Relaxed structures from a DFT study of cyclo[CH(O)CHCHCHCHCH] adsorbed on Rh(211)

They can include metastable forms and reference structures, such as a clean host or a free molecule. Learned potentials proposed many of the starting structures, and made any amorphous part.

A slab (C6H6ORh72), relaxed in rev-vdW-DF2 with the first 36 atoms held:
85
Lattice="10.4379 0 0 -2.0876 10.227 0 0 0 25" pbc="T T F"
Rh 9.394 0.852 6
Rh 7.307 2.557 6
Rh 5.219 4.261 6
Rh 3.131 5.966 6
Rh 1.044 7.67 6
Rh -1.044 9.375 6
Rh 3.479 0 6.778
Rh 1.392 1.704 6.778
Rh -0.696 3.409 6.778
Rh 7.654 5.114 6.778
Rh 5.567 6.818 6.778
Rh 3.479 8.523 6.778
Rh 5.915 0.852 7.556
Rh 3.827 2.557 7.556
Rh 1.74 4.261 7.556
Rh -0.348 5.966 7.556
Rh 8.002 7.67 7.556
Rh 5.915 9.375 7.556
Rh 0 0 8.334
Rh 8.35 1.704 8.334
Rh 6.263 3.409 8.334
Rh 4.175 5.114 8.334
Rh 2.088 6.818 8.334
Rh 0 8.523 8.334
Rh 2.436 0.852 9.112
Rh 0.348 2.557 9.112
Rh 8.698 4.261 9.112
Rh 6.611 5.966 9.112
Rh 4.523 7.67 9.112
Rh 2.436 9.375 9.112
Rh 6.959 0 9.89
Rh 4.871 1.704 9.89
Rh 2.783 3.409 9.89
Rh 0.696 5.114 9.89
Rh -1.392 6.818 9.89
Rh 6.959 8.523 9.89
Rh 7.295 2.548 10.644
Rh 1.036 7.662 10.646
Rh 9.386 0.838 10.653
Rh 5.211 4.256 10.653
Rh 3.127 5.956 10.655
Rh -1.065 9.374 10.689
Rh 1.38 1.681 11.445
Rh 9.731 3.378 11.403
Rh 7.637 5.09 11.394
Rh 5.548 6.796 11.398
Rh 3.463 8.502 11.394
Rh 1.363 10.215 11.424
Rh 5.905 0.852 12.168
Rh 3.811 2.561 12.187
Rh 1.752 4.252 12.177
Rh -0.335 5.955 12.169
Rh 8 7.652 12.173
Rh 5.915 9.373 12.176
Rh 8.329 1.724 12.992
Rh 6.249 3.395 13.026
Rh 4.168 5.098 13.041
Rh 2.101 6.808 13.027
Rh 0.017 8.494 13.01
Rh 0.001 0.022 13.053
Rh 0.322 2.611 13.747
Rh 8.666 4.263 13.683
Rh 6.606 5.956 13.697
Rh 4.526 7.655 13.703
Rh 2.458 9.336 13.683
Rh 2.461 0.772 13.878
Rh 4.914 1.662 14.409
Rh 0.646 5.14 14.409
Rh 9.021 6.761 14.406
Rh 4.835 10.181 14.413
Rh 2.751 3.372 14.512
Rh 6.919 8.403 14.464
O 9.764 0.041 15.045
C 1.658 0.119 15.757
C 0.176 2.15 15.814
H -0.318 9.26 15.861
C 0.258 0.633 15.97
C 2.778 0.941 16.08
H 9.639 2.549 16.125
C 1.319 2.939 16.271
H 3.709 0.453 16.396
C 2.615 2.357 16.41
H 1.116 3.894 16.77
H 10.344 0.335 16.983
H 3.355 2.821 17.068

A slab (C6H6ORh72), relaxed in rev-vdW-DF2 with the first 36 atoms held:
85
Lattice="10.4379 0 0 -2.0876 10.227 0 0 0 25" pbc="T T F"
Rh 9.394 0.852 6
Rh 7.307 2.557 6
Rh 5.219 4.261 6
Rh 3.131 5.966 6
Rh 1.044 7.67 6
Rh -1.044 9.375 6
Rh 3.479 0 6.778
Rh 1.392 1.704 6.778
Rh -0.696 3.409 6.778
Rh 7.654 5.114 6.778
Rh 5.567 6.818 6.778
Rh 3.479 8.523 6.778
Rh 5.915 0.852 7.556
Rh 3.827 2.557 7.556
Rh 1.74 4.261 7.556
Rh -0.348 5.966 7.556
Rh 8.002 7.67 7.556
Rh 5.915 9.375 7.556
Rh 0 0 8.334
Rh 8.35 1.704 8.334
Rh 6.263 3.409 8.334
Rh 4.175 5.114 8.334
Rh 2.088 6.818 8.334
Rh 0 8.523 8.334
Rh 2.436 0.852 9.112
Rh 0.348 2.557 9.112
Rh 8.698 4.261 9.112
Rh 6.611 5.966 9.112
Rh 4.523 7.67 9.112
Rh 2.436 9.375 9.112
Rh 6.959 0 9.89
Rh 4.871 1.704 9.89
Rh 2.783 3.409 9.89
Rh 0.696 5.114 9.89
Rh -1.392 6.818 9.89
Rh 6.959 8.523 9.89
Rh 5.211 4.245 10.65
Rh 3.125 5.96 10.647
Rh 1.034 7.669 10.648
Rh 9.386 0.845 10.653
Rh 7.3 2.547 10.652
Rh -1.056 9.364 10.65
Rh 1.351 1.698 11.437
Rh 9.724 3.389 11.45
Rh 7.658 5.077 11.431
Rh 5.551 6.79 11.394
Rh 3.463 8.509 11.389
Rh 1.364 10.216 11.392
Rh 5.903 0.859 12.174
Rh 3.799 2.573 12.192
Rh 1.723 4.261 12.192
Rh -0.334 5.943 12.199
Rh 8.008 7.666 12.17
Rh 5.907 9.374 12.174
Rh 8.325 1.681 12.981
Rh 6.244 3.413 13.018
Rh 4.166 5.117 13.021
Rh 2.094 6.826 13.011
Rh 0.004 8.517 13.031
Rh 8.353 10.208 13.026
Rh 2.438 0.826 13.687
Rh 6.582 5.967 13.684
Rh 4.511 7.664 13.69
Rh 2.421 9.362 13.69
Rh 0.325 2.485 13.894
Rh 8.645 4.236 13.881
Rh 4.837 1.658 14.406
Rh 8.979 6.849 14.401
Rh 6.909 8.488 14.408
Rh 4.807 10.172 14.41
Rh 2.849 3.367 14.454
Rh 0.676 5.228 14.501
H 9.268 1.066 15.71
C 9.574 2.119 15.712
C 8.505 3.117 15.74
H 7.478 2.751 15.842
O 1.982 4.384 15.992
C 0.472 2.446 16.064
C 8.816 4.458 16.102
H 1.132 1.629 16.37
C -0.251 4.851 16.377
H 8.007 5.113 16.442
C 0.817 3.799 16.644
H -0.128 5.762 16.977
H 1.064 3.688 17.721

A slab (C6H6ORh72), relaxed in rev-vdW-DF2 with the first 36 atoms held:
85
Lattice="10.4379 0 0 -2.0876 10.227 0 0 0 25" pbc="T T F"
Rh 9.394 0.852 6
Rh 7.307 2.557 6
Rh 5.219 4.261 6
Rh 3.131 5.966 6
Rh 1.044 7.67 6
Rh -1.044 9.375 6
Rh 3.479 0 6.778
Rh 1.392 1.704 6.778
Rh -0.696 3.409 6.778
Rh 7.654 5.114 6.778
Rh 5.567 6.818 6.778
Rh 3.479 8.523 6.778
Rh 5.915 0.852 7.556
Rh 3.827 2.557 7.556
Rh 1.74 4.261 7.556
Rh -0.348 5.966 7.556
Rh 8.002 7.67 7.556
Rh 5.915 9.375 7.556
Rh 0 0 8.334
Rh 8.35 1.704 8.334
Rh 6.263 3.409 8.334
Rh 4.175 5.114 8.334
Rh 2.088 6.818 8.334
Rh 0 8.523 8.334
Rh 2.436 0.852 9.112
Rh 0.348 2.557 9.112
Rh 8.698 4.261 9.112
Rh 6.611 5.966 9.112
Rh 4.523 7.67 9.112
Rh 2.436 9.375 9.112
Rh 6.959 0 9.89
Rh 4.871 1.704 9.89
Rh 2.783 3.409 9.89
Rh 0.696 5.114 9.89
Rh -1.392 6.818 9.89
Rh 6.959 8.523 9.89
Rh 9.383 0.845 10.656
Rh 7.301 2.55 10.655
Rh 5.213 4.25 10.655
Rh 3.128 5.957 10.653
Rh 1.035 7.659 10.659
Rh -1.059 9.365 10.657
Rh 1.364 1.69 11.412
Rh 9.723 3.391 11.429
Rh 7.656 5.076 11.44
Rh 5.562 6.793 11.398
Rh 3.46 8.502 11.392
Rh 1.368 10.209 11.394
Rh 5.909 0.854 12.174
Rh 3.814 2.569 12.187
Rh 1.732 4.255 12.163
Rh -0.35 5.944 12.219
Rh 8.014 7.654 12.192
Rh 5.92 9.371 12.178
Rh 0.002 0.002 13.035
Rh 8.333 1.689 12.997
Rh 6.247 3.411 13.035
Rh 4.173 5.126 13.031
Rh 2.088 6.813 13.035
Rh 0 8.514 13.031
Rh 2.431 0.835 13.688
Rh 6.589 5.98 13.693
Rh 4.503 7.665 13.691
Rh 2.422 9.365 13.693
Rh 0.344 2.552 13.766
Rh 8.652 4.245 13.898
Rh 4.838 1.653 14.412
Rh 2.803 3.36 14.418
Rh 6.895 8.519 14.411
Rh 4.815 10.177 14.412
Rh 0.729 5.129 14.488
Rh 9.028 6.882 14.452
H 8.209 2.112 15.689
C 8.895 2.963 15.763
C -0.119 2.657 15.858
C 8.37 4.247 16.055
H 0.151 1.641 16.172
H 7.295 4.328 16.247
C 0.767 3.751 16.264
O 8.876 6.604 16.372
H 1.782 3.481 16.601
C 0.263 5.05 16.561
C 9.216 5.286 16.767
H 0.912 5.756 17.091
H 8.989 5.224 17.857

A slab (C6H6ORh72), relaxed in rev-vdW-DF2 with the first 36 atoms held:
85
Lattice="10.4379 0 0 -2.0876 10.227 0 0 0 25" pbc="T T F"
Rh 9.394 0.852 6
Rh 7.307 2.557 6
Rh 5.219 4.261 6
Rh 3.131 5.966 6
Rh 1.044 7.67 6
Rh -1.044 9.375 6
Rh 3.479 0 6.778
Rh 1.392 1.704 6.778
Rh -0.696 3.409 6.778
Rh 7.654 5.114 6.778
Rh 5.567 6.818 6.778
Rh 3.479 8.523 6.778
Rh 5.915 0.852 7.556
Rh 3.827 2.557 7.556
Rh 1.74 4.261 7.556
Rh -0.348 5.966 7.556
Rh 8.002 7.67 7.556
Rh 5.915 9.375 7.556
Rh 0 0 8.334
Rh 8.35 1.704 8.334
Rh 6.263 3.409 8.334
Rh 4.175 5.114 8.334
Rh 2.088 6.818 8.334
Rh 0 8.523 8.334
Rh 2.436 0.852 9.112
Rh 0.348 2.557 9.112
Rh 8.698 4.261 9.112
Rh 6.611 5.966 9.112
Rh 4.523 7.67 9.112
Rh 2.436 9.375 9.112
Rh 6.959 0 9.89
Rh 4.871 1.704 9.89
Rh 2.783 3.409 9.89
Rh 0.696 5.114 9.89
Rh -1.392 6.818 9.89
Rh 6.959 8.523 9.89
Rh 7.298 2.546 10.645
Rh 3.132 5.955 10.648
Rh 9.392 0.844 10.655
Rh 5.214 4.258 10.651
Rh 1.019 7.656 10.678
Rh -1.061 9.358 10.677
Rh 1.363 1.678 11.425
Rh 9.736 3.377 11.433
Rh 7.641 5.088 11.396
Rh 5.555 6.801 11.394
Rh 3.46 8.498 11.387
Rh 1.363 10.2 11.398
Rh 5.912 0.853 12.154
Rh 3.836 2.577 12.166
Rh 1.742 4.238 12.19
Rh -0.345 5.953 12.174
Rh 7.996 7.663 12.17
Rh 5.913 9.372 12.168
Rh 8.322 1.692 12.978
Rh 6.271 3.42 13.023
Rh 4.166 5.094 13.045
Rh 2.092 6.796 13.02
Rh 0.031 8.55 13.103
Rh -2.087 10.222 13.13
Rh 2.536 0.856 13.694
Rh 8.685 4.3 13.71
Rh 6.607 5.952 13.7
Rh 4.5 7.634 13.688
Rh 2.477 9.346 13.678
Rh 0.27 2.556 13.859
Rh 4.935 1.687 14.397
Rh 0.669 5.111 14.411
Rh 6.846 8.431 14.443
Rh 4.818 10.168 14.394
Rh 2.742 3.327 14.48
Rh 8.984 6.775 14.457
O -0.361 8.432 15.185
C 8.284 10.152 15.266
C 10.062 1.344 15.565
C 2.34 0.474 15.744
H 9.013 1.577 15.777
C -0.834 9.627 15.823
H 7.425 9.56 15.789
C 0.618 2.259 16.028
C 2.012 1.866 16.079
H 3.286 0.116 16.176
H 0.303 3.144 16.585
H 2.669 2.403 16.783
H -0.982 9.341 16.891

A slab (C6H6ORh72), relaxed in rev-vdW-DF2 with the first 36 atoms held:
85
Lattice="10.4379 0 0 -2.0876 10.227 0 0 0 25" pbc="T T F"
Rh 9.394 0.852 6
Rh 7.307 2.557 6
Rh 5.219 4.261 6
Rh 3.131 5.966 6
Rh 1.044 7.67 6
Rh -1.044 9.375 6
Rh 3.479 0 6.778
Rh 1.392 1.704 6.778
Rh -0.696 3.409 6.778
Rh 7.654 5.114 6.778
Rh 5.567 6.818 6.778
Rh 3.479 8.523 6.778
Rh 5.915 0.852 7.556
Rh 3.827 2.557 7.556
Rh 1.74 4.261 7.556
Rh -0.348 5.966 7.556
Rh 8.002 7.67 7.556
Rh 5.915 9.375 7.556
Rh 0 0 8.334
Rh 8.35 1.704 8.334
Rh 6.263 3.409 8.334
Rh 4.175 5.114 8.334
Rh 2.088 6.818 8.334
Rh 0 8.523 8.334
Rh 2.436 0.852 9.112
Rh 0.348 2.557 9.112
Rh 8.698 4.261 9.112
Rh 6.611 5.966 9.112
Rh 4.523 7.67 9.112
Rh 2.436 9.375 9.112
Rh 6.959 0 9.89
Rh 4.871 1.704 9.89
Rh 2.783 3.409 9.89
Rh 0.696 5.114 9.89
Rh -1.392 6.818 9.89
Rh 6.959 8.523 9.89
Rh 9.382 0.842 10.653
Rh 7.296 2.548 10.653
Rh 5.21 4.25 10.655
Rh 3.124 5.954 10.651
Rh 1.034 7.656 10.655
Rh -1.055 9.361 10.659
Rh 1.378 1.692 11.386
Rh 9.712 3.399 11.4
Rh 7.623 5.108 11.436
Rh 5.565 6.79 11.43
Rh 3.473 8.492 11.401
Rh 1.384 10.213 11.385
Rh 5.923 0.847 12.176
Rh 3.829 2.556 12.172
Rh 1.733 4.267 12.175
Rh -0.366 5.982 12.202
Rh 8.008 7.668 12.214
Rh 5.929 9.362 12.197
Rh 0.02 0.016 13.014
Rh 8.358 1.69 13.032
Rh 6.263 3.39 13.023
Rh 4.157 5.107 13.015
Rh 2.075 6.824 13.034
Rh 0.012 8.541 13.012
Rh 2.434 0.847 13.688
Rh 0.346 2.542 13.691
Rh 8.709 4.232 13.692
Rh 4.487 7.671 13.699
Rh 2.425 9.373 13.693
Rh 6.57 5.918 13.77
Rh 4.835 1.668 14.416
Rh 2.755 3.361 14.414
Rh 0.701 5.041 14.403
Rh 4.814 10.202 14.407
Rh -1.367 6.78 14.532
Rh 6.928 8.52 14.456
O 6.122 5.623 15.685
C -1.319 8.302 16.321
H -0.512 9.036 16.266
C 7.756 8.788 16.413
C 8.382 5.998 16.459
C 6.672 7.866 16.481
H 8.595 4.942 16.645
C 6.916 6.368 16.594
C -1.006 6.945 16.62
H 7.608 9.848 16.641
H 0.01 6.65 16.894
H 5.71 8.207 16.873
H 6.577 6.041 17.606
